Relaxed structures: P-3m1 Mg3Sb2(0001) on F-43m GaAs(111)B

3 cells of Mg3Sb2(0001) on 4 of GaAs(111)B, with [01-10] along [10-1]; the film is strained by +1.2% and +1.2% in the plane and −0.6% along its normal. The learned potential PET-MAD placed the film on the substrate, for up to three pairs of terminations. DFT then relaxed up to 6 Å on each side of the interface, with the rest of the substrate held and the rest of the film rigid, and the same atoms of each slab alone.

The interface (28 As, 28 Ga, 36 Mg and 24 Sb atoms), relaxed in r2SCAN+rVV10:
116
Lattice="7.9899 0 0 -3.9949 6.9194 0 0 0 64" pbc="T T F"
Ga 3.992 2.481 7.531
Ga -2.154 5.673 7.531
Ga 2.153 5.671 7.527
As -0.003 0.291 7.614
As -1.746 3.308 7.613
As 1.741 3.31 7.612
As 0 6.915 7.675
Ga 0.002 0.004 10.096
Ga -1.991 3.454 10.096
Ga 1.993 3.455 10.093
Ga 0.003 6.918 10.17
As 1.993 1.155 10.96
As 6.001 1.155 10.961
As 0.002 4.604 10.96
As 3.996 4.611 10.95
Ga 1.998 1.153 13.397
Ga 5.992 1.153 13.397
Ga 0 4.613 13.397
Ga 3.995 4.613 13.397
As 0 2.307 14.213
As 3.995 2.307 14.213
As -1.998 5.766 14.213
As 1.998 5.766 14.213
Ga 0 2.307 16.659
Ga 3.995 2.307 16.659
Ga -1.998 5.766 16.659
Ga 1.998 5.766 16.659
As 0 0 17.474
As 3.995 0 17.474
As -1.997 3.46 17.474
As 1.997 3.46 17.474
Ga 0 0 19.921
Ga 3.995 0 19.921
Ga -1.997 3.46 19.921
Ga 1.997 3.46 19.921
As 1.998 1.153 20.736
As 5.992 1.153 20.736
As 0 4.613 20.736
As 3.995 4.613 20.736
Ga 1.998 1.153 23.183
Ga 5.992 1.153 23.183
Ga 0 4.613 23.183
Ga 3.995 4.613 23.183
As -0.008 2.321 24
As 3.987 2.292 23.998
As -1.999 5.766 23.992
As 2.013 5.766 23.997
Ga 4.016 2.229 26.447
Ga -0.088 2.32 26.448
Ga -2.012 5.76 26.437
Ga 2.033 5.832 26.444
As 1.991 3.461 27.181
As 0.04 0.058 27.325
As 5.904 3.473 27.33
As 0.01 6.842 27.324
Ga 2.005 3.475 29.619
Mg 0.467 0.784 29.782
Mg 5.088 3.465 29.796
Mg 0.466 6.139 29.786
Sb 3.209 1.419 31.078
Sb -0.368 3.477 31.083
Sb 3.183 5.504 31.073
Mg 6.025 1.19 32.677
Mg -1.928 5.779 32.68
Mg 2.027 3.472 32.882
Sb 0.69 1.136 34.329
Sb 4.753 3.491 34.334
Sb 0.694 5.836 34.338
Mg 3.377 1.181 35.325
Mg -0.618 3.488 35.325
Mg 3.377 5.794 35.325
Mg 0.712 1.178 37.253
Mg 4.706 3.485 37.253
Mg 0.712 5.791 37.253
Sb 3.375 1.181 38.238
Sb -0.62 3.487 38.238
Sb 3.375 5.794 38.238
Mg 6.041 1.181 39.869
Mg 2.046 3.487 39.869
Mg -1.949 5.794 39.869
Sb 0.714 1.181 41.496
Sb 4.709 3.488 41.496
Sb 0.714 5.794 41.496
Mg 3.377 1.181 42.482
Mg -0.618 3.488 42.482
Mg 3.377 5.794 42.482
Mg 0.712 1.178 44.41
Mg 4.706 3.485 44.41
Mg 0.712 5.791 44.41
Sb 3.375 1.181 45.395
Sb -0.62 3.487 45.395
Sb 3.375 5.794 45.395
Mg 6.041 1.181 47.027
Mg 2.046 3.487 47.027
Mg -1.949 5.794 47.027
Sb 0.714 1.181 48.654
Sb 4.709 3.488 48.654
Sb 0.714 5.794 48.654
Mg 3.377 1.181 49.639
Mg -0.618 3.488 49.639
Mg 3.377 5.794 49.639
Mg 0.712 1.178 51.568
Mg 4.706 3.485 51.568
Mg 0.712 5.791 51.568
Sb 3.376 1.18 52.551
Sb -0.619 3.486 52.551
Sb 3.376 5.793 52.551
Mg 6.052 1.183 54.124
Mg 2.057 3.49 54.124
Mg -1.938 5.796 54.124
Sb 0.716 1.183 55.857
Sb 4.71 3.489 55.857
Sb 0.716 5.795 55.857
Mg 3.378 1.184 56.516
Mg -0.617 3.491 56.516
Mg 3.378 5.797 56.516

The strained slab of P-3m1 Mg3Sb2(0001) alone (36 Mg and 24 Sb atoms), relaxed in r2SCAN+rVV10:
60
Lattice="7.9899 0 0 -3.9949 6.9194 0 0 0 40.32" pbc="T T F"
Mg 0.66 5.766 6.943
Mg 0.667 1.132 7.059
Sb -0.597 3.466 7.734
Sb 3.273 5.798 7.74
Sb 3.307 1.08 7.759
Mg 4.666 3.448 7.976
Mg 6.141 0.916 9.524
Mg 1.748 3.499 9.489
Mg -1.789 5.95 9.539
Sb 4.719 3.466 11.123
Sb 0.72 1.156 11.203
Sb 0.719 5.77 11.228
Mg 3.382 1.156 12.158
Mg -0.613 3.463 12.158
Mg 3.382 5.769 12.158
Mg 0.716 1.153 14.087
Mg 4.711 3.46 14.087
Mg 0.716 5.766 14.087
Sb 3.379 1.156 15.072
Sb -0.616 3.462 15.072
Sb 3.379 5.769 15.072
Mg 6.045 1.156 16.703
Mg 2.05 3.462 16.703
Mg -1.945 5.769 16.703
Sb 0.719 1.156 18.33
Sb 4.713 3.462 18.33
Sb 0.719 5.769 18.33
Mg 3.382 1.156 19.316
Mg -0.613 3.463 19.316
Mg 3.382 5.769 19.316
Mg 0.716 1.153 21.244
Mg 4.711 3.46 21.244
Mg 0.716 5.766 21.244
Sb 3.379 1.156 22.229
Sb -0.616 3.462 22.229
Sb 3.379 5.769 22.229
Mg 6.045 1.156 23.86
Mg 2.05 3.462 23.86
Mg -1.945 5.769 23.86
Sb 0.719 1.156 25.487
Sb 4.713 3.462 25.487
Sb 0.719 5.769 25.487
Mg 3.382 1.156 26.473
Mg -0.613 3.463 26.473
Mg 3.382 5.769 26.473
Mg 0.716 1.153 28.401
Mg 4.711 3.46 28.401
Mg 0.716 5.766 28.401
Sb 3.38 1.155 29.385
Sb -0.615 3.461 29.385
Sb 3.38 5.768 29.385
Mg 6.057 1.158 30.958
Mg 2.062 3.464 30.958
Mg -1.933 5.771 30.958
Sb 0.72 1.157 32.691
Sb 4.715 3.464 32.691
Sb 0.72 5.77 32.691
Mg 3.382 1.159 33.35
Mg -0.613 3.465 33.35
Mg 3.382 5.772 33.35

The interface (28 As, 28 Ga, 36 Mg and 24 Sb atoms), relaxed in r2SCAN+rVV10:
116
Lattice="7.9899 0 0 -3.9949 6.9194 0 0 0 64.8" pbc="T T F"
As -2.003 5.761 6.782
Ga -2.003 3.704 8.34
Ga -3.782 6.794 8.349
Ga -0.223 6.79 8.351
As 5.984 1.148 8.869
Ga 1.994 3.463 9.224
As 1.994 1.129 9.488
As -0.03 4.619 9.489
As 4.017 4.624 9.492
Ga 5.992 1.155 11.586
Ga 1.997 1.166 11.91
Ga 0.011 4.606 11.91
Ga 3.985 4.607 11.913
As 0 2.307 12.644
As 3.995 2.307 12.644
As -1.998 5.766 12.644
As 1.998 5.766 12.644
Ga 0 2.307 15.091
Ga 3.995 2.307 15.091
Ga -1.998 5.766 15.091
Ga 1.998 5.766 15.091
As 0 0 15.906
As 3.995 0 15.906
As -1.997 3.46 15.906
As 1.997 3.46 15.906
Ga 0 0 18.353
Ga 3.995 0 18.353
Ga -1.997 3.46 18.353
Ga 1.997 3.46 18.353
As 1.998 1.153 19.168
As 5.992 1.153 19.168
As 0 4.613 19.168
As 3.995 4.613 19.168
Ga 1.998 1.153 21.614
Ga 5.992 1.153 21.614
Ga 0 4.613 21.614
Ga 3.995 4.613 21.614
As 0 2.307 22.43
As 3.995 2.307 22.43
As -1.998 5.766 22.43
As 1.998 5.766 22.43
Ga 0.011 2.3 24.886
Ga 3.988 2.308 24.873
Ga -2.02 5.759 24.887
Ga 1.991 5.791 24.887
As 7.984 0.004 25.686
As -1.989 3.446 25.71
As 1.996 3.485 25.708
As -0.028 6.917 25.713
Ga 7.982 0.001 28.113
Ga 3.977 0.465 28.101
Ga 2.399 3.229 28.09
Ga 5.583 3.231 28.096
As 1.903 1.135 29.161
As 6.049 1.103 29.16
As 3.989 4.696 29.156
Mg 5.339 0.133 31.6
Mg 1.381 2.194 31.61
Mg 5.148 4.583 31.611
Sb -0.036 4.617 32.172
Sb 3.96 6.918 32.728
Sb 3.956 2.306 32.775
Mg -1.277 2.456 34.079
Mg 2.457 4.645 34.072
Mg -1.269 6.784 34.069
Sb 5.301 0.039 35.816
Sb 1.297 2.352 35.812
Sb -2.685 4.655 35.811
Mg 7.964 0.043 36.756
Mg 3.969 2.349 36.756
Mg -0.026 4.656 36.756
Mg 5.298 0.04 38.684
Mg 1.303 2.346 38.684
Mg 5.298 4.653 38.684
Sb 7.961 0.042 39.669
Sb 3.966 2.349 39.669
Sb -0.029 4.655 39.669
Mg 2.637 0.042 41.301
Mg 6.632 2.349 41.301
Mg 2.637 4.655 41.301
Sb 5.3 0.043 42.928
Sb 1.305 2.349 42.928
Sb 5.3 4.655 42.928
Mg 7.964 0.043 43.913
Mg 3.969 2.349 43.913
Mg -0.026 4.656 43.913
Mg 5.298 0.04 45.842
Mg 1.303 2.346 45.842
Mg 5.298 4.653 45.842
Sb 7.961 0.042 46.827
Sb 3.966 2.349 46.827
Sb -0.029 4.655 46.827
Mg 2.637 0.042 48.458
Mg 6.632 2.349 48.458
Mg 2.637 4.655 48.458
Sb 5.3 0.043 50.085
Sb 1.305 2.349 50.085
Sb 5.3 4.655 50.085
Mg 7.964 0.043 51.071
Mg 3.969 2.349 51.071
Mg -0.026 4.656 51.071
Mg 5.298 0.04 52.999
Mg 1.303 2.346 52.999
Mg 5.298 4.653 52.999
Sb 7.962 0.041 53.983
Sb 3.967 2.348 53.983
Sb -0.028 4.654 53.983
Mg 2.648 0.044 55.555
Mg -1.347 2.351 55.555
Mg 2.648 4.658 55.555
Sb 5.302 0.044 57.288
Sb 1.307 2.351 57.288
Sb -2.688 4.657 57.288
Mg -0.026 0.046 57.947
Mg 3.969 2.352 57.947
Mg -0.026 4.659 57.947
